Relaxed structures: I4/mmm La2BiO2(101) on Fm-3m Co2MnSn(111)

2 cells of La2BiO2(101) on 4 of Co2MnSn(111), with [010] along [10-1]; the film is strained by +3.4% and −1.1% in the plane and −1.3% along its normal. The learned potential PET-MAD placed the film on the substrate, for up to three pairs of terminations. DFT then relaxed up to 6 Å on each side of the interface, with the rest of the substrate held and the rest of the film rigid, and the same atoms of each slab alone.

The interface (6 Bi, 32 Co, 12 La, 16 Mn, 12 O and 16 Sn atoms), relaxed in r2SCAN+rVV10:
94
Lattice="4.197 0 0 0 14.5388 0 0 0 38.4" pbc="T T F"
Sn 2.099 1.212 6.97
Sn 0 4.846 6.97
Sn 2.099 8.481 6.97
Sn 0 12.116 6.97
Co 0 2.423 7.827
Co 2.099 6.058 7.827
Co 0 9.693 7.827
Co 2.099 13.327 7.827
Mn 0 0 8.683
Mn 2.099 3.635 8.683
Mn 0 7.269 8.683
Mn 2.099 10.904 8.683
Co 2.099 1.212 9.54
Co 0 4.846 9.54
Co 2.099 8.481 9.54
Co 0 12.116 9.54
Sn 0 2.423 10.397
Sn 2.099 6.058 10.397
Sn 0 9.693 10.397
Sn 2.099 13.327 10.397
Co 0 0 11.253
Co 2.099 3.635 11.253
Co 0 7.269 11.253
Co 2.099 10.904 11.253
Mn 2.099 1.212 12.11
Mn 0 4.846 12.11
Mn 2.099 8.481 12.11
Mn 0 12.116 12.11
Co 0 2.423 12.967
Co 2.099 6.058 12.967
Co 0 9.693 12.967
Co 2.099 13.327 12.967
Sn 0 0 13.823
Sn 2.099 3.635 13.823
Sn 0 7.269 13.823
Sn 2.099 10.904 13.823
Co 2.107 1.211 14.665
Co 0.002 4.851 14.714
Co 2.09 8.48 14.665
Co 4.195 12.12 14.714
Mn 0.022 2.435 15.537
Mn 2.105 6.051 15.55
Mn 4.174 9.704 15.537
Mn 2.092 13.321 15.55
Co 2.143 3.65 16.409
Co 4.186 7.259 16.386
Co 2.054 10.92 16.409
Co 0.011 14.528 16.386
Sn 2.123 1.203 17.186
Sn 2.074 8.473 17.186
Sn 0.047 4.873 17.299
Sn 4.15 12.143 17.299
Co 0.065 2.437 18.126
Co 4.132 9.706 18.126
Co 2.147 6.067 18.37
Co 2.05 13.337 18.37
Mn 4.146 0.029 18.872
Mn 2.23 3.608 18.929
Mn 0.051 7.298 18.871
Mn 1.967 10.878 18.929
Co 1.985 1.139 19.703
Co 2.212 8.407 19.703
Co 0.389 4.969 19.959
Co 3.809 12.238 19.959
Bi 4.019 2.206 20.791
Bi 0.177 9.476 20.79
O 0.793 5.461 21.736
O 3.406 12.731 21.735
La 2.841 6.58 22.109
La 1.357 13.85 22.109
La 0.944 3.763 23.475
La 3.255 11.033 23.475
O 3.026 4.868 23.74
O 1.173 12.137 23.739
Bi 3.223 0.935 24.576
Bi 0.973 8.205 24.575
O 0.995 4.348 25.717
O 3.204 11.617 25.717
La 3.088 5.498 26.058
La 1.111 12.766 26.058
La 1.051 2.467 27.134
La 3.149 9.737 27.134
O 3.149 3.575 27.548
O 1.05 10.845 27.548
Bi 1.045 6.867 28.931
Bi 3.144 14.137 28.931
O 1.05 3.075 29.486
O 3.149 10.344 29.486
La 3.148 4.179 29.755
La 1.049 11.448 29.755
La 1.053 1.463 30.998
La 3.151 8.732 30.998
O 3.15 2.455 31.398
O 1.051 9.724 31.398

The strained slab of I4/mmm La2BiO2(101) alone (6 Bi, 12 La and 12 O atoms), relaxed in r2SCAN+rVV10:
30
Lattice="4.197 0 0 0 14.5388 0 0 0 23.04" pbc="T T F"
Bi 3.147 1.82 6.622
Bi 1.048 9.089 6.622
O 1.048 5.387 6.763
O 3.147 12.656 6.763
La 3.147 6.341 6.931
La 1.049 13.61 6.931
La 1.049 3.827 8.431
La 3.147 11.097 8.431
O 3.147 4.99 8.786
O 1.049 12.259 8.786
Bi 3.147 0.992 9.488
Bi 1.049 8.262 9.488
O 1.049 4.434 10.742
O 3.147 11.704 10.742
La 3.147 5.562 11.05
La 1.048 12.832 11.05
La 1.049 2.587 12.127
La 3.148 9.856 12.127
O 3.147 3.695 12.541
O 1.049 10.964 12.541
Bi 1.044 6.987 13.924
Bi 3.142 14.256 13.924
O 1.049 3.194 14.479
O 3.147 10.464 14.479
La 3.147 4.298 14.748
La 1.048 11.568 14.748
La 1.052 1.583 15.991
La 3.15 8.852 15.991
O 3.148 2.574 16.391
O 1.05 9.844 16.391

The interface (6 Bi, 32 Co, 12 La, 16 Mn, 12 O and 16 Sn atoms), relaxed in r2SCAN+rVV10:
94
Lattice="4.197 0 0 0 14.5388 0 0 0 38.4" pbc="T T F"
Sn 2.099 1.212 7.343
Sn 0 4.846 7.343
Sn 2.099 8.481 7.343
Sn 0 12.116 7.343
Co 0 2.423 8.2
Co 2.099 6.058 8.2
Co 0 9.693 8.2
Co 2.099 13.327 8.2
Mn 0 0 9.056
Mn 2.099 3.635 9.056
Mn 0 7.269 9.056
Mn 2.099 10.904 9.056
Co 2.099 1.212 9.913
Co 0 4.846 9.913
Co 2.099 8.481 9.913
Co 0 12.116 9.913
Sn 0 2.423 10.77
Sn 2.099 6.058 10.77
Sn 0 9.693 10.77
Sn 2.099 13.327 10.77
Co 0 0 11.627
Co 2.099 3.635 11.627
Co 0 7.269 11.627
Co 2.099 10.904 11.627
Mn 2.099 1.212 12.483
Mn 0 4.846 12.483
Mn 2.099 8.481 12.483
Mn 0 12.116 12.483
Co 0 2.423 13.34
Co 2.099 6.058 13.34
Co 0 9.693 13.34
Co 2.099 13.327 13.34
Sn 0 0 14.197
Sn 2.099 3.635 14.197
Sn 0 7.269 14.197
Sn 2.099 10.904 14.197
Co 0.013 4.851 15.037
Co 4.184 12.12 15.039
Co 2.084 1.212 15.083
Co 2.112 8.482 15.085
Mn 4.161 2.423 15.918
Mn 2.137 6.062 15.912
Mn 0.035 9.692 15.919
Mn 2.058 13.33 15.918
Co 4.104 0.011 16.75
Co 2.089 3.621 16.809
Co 0.091 7.282 16.75
Co 2.107 10.892 16.808
Sn 0.022 4.845 17.54
Sn 4.176 12.113 17.541
Sn 1.96 1.214 17.65
Sn 2.236 8.483 17.657
Co 4 2.457 18.589
Co 0.192 9.726 18.592
Co 2.231 5.957 18.814
Co 1.967 13.236 18.804
Mn 3.984 0.101 19.203
Mn 0.22 7.366 19.204
Mn 1.853 3.52 19.41
Mn 2.337 10.799 19.401
Co 4.133 5.076 20.041
Co 0.072 12.348 20.042
Co 1.855 0.598 20.229
Co 2.356 7.846 20.242
O 1.18 3.912 21.236
O 3.006 11.19 21.23
La 3.474 2.655 21.858
La 0.715 9.928 21.851
La 1.216 5.705 22.859
La 2.967 12.98 22.857
O 3.278 4.588 23.173
O 0.903 11.863 23.165
Bi 1.194 1.181 24.094
Bi 2.988 8.452 24.083
O 1.106 5.117 25.127
O 3.075 12.387 25.124
La 3.208 4.027 25.506
La 0.973 11.299 25.502
La 1.04 6.902 26.723
La 3.139 14.171 26.723
O 3.14 5.804 26.993
O 1.041 13.073 26.993
Bi 1.042 2.395 28.195
Bi 3.14 9.664 28.195
O 1.042 6.31 28.969
O 3.141 13.58 28.969
La 3.138 5.173 29.321
La 1.04 12.442 29.321
La 3.139 0.461 30.796
La 1.04 7.73 30.796
O 3.139 6.768 30.949
O 1.041 14.038 30.949
Bi 1.033 3.186 31.092
Bi 3.131 10.455 31.092

The strained slab of I4/mmm La2BiO2(101) alone (6 Bi, 12 La and 12 O atoms), relaxed in r2SCAN+rVV10:
30
Lattice="4.197 0 0 0 14.5388 0 0 0 23.04" pbc="T T F"
O 1.055 4.045 6.681
O 3.154 11.315 6.681
La 3.154 3.044 7.102
La 1.055 10.314 7.102
La 1.055 5.825 8.282
La 3.154 13.095 8.282
O 3.154 4.728 8.548
O 1.055 11.998 8.548
Bi 1.055 1.278 9.248
Bi 3.154 8.548 9.248
O 1.055 5.151 10.469
O 3.153 12.421 10.469
La 3.153 4.041 10.855
La 1.055 11.31 10.855
La 1.054 6.974 12.028
La 3.153 14.244 12.028
O 3.153 5.876 12.298
O 1.055 13.146 12.298
Bi 1.055 2.467 13.5
Bi 3.154 9.736 13.5
O 1.056 6.383 14.273
O 3.155 13.652 14.273
La 3.152 5.245 14.626
La 1.053 12.514 14.626
La 3.153 0.533 16.101
La 1.054 7.803 16.101
O 3.153 6.841 16.254
O 1.054 14.11 16.254
Bi 1.046 3.258 16.396
Bi 3.145 10.527 16.396
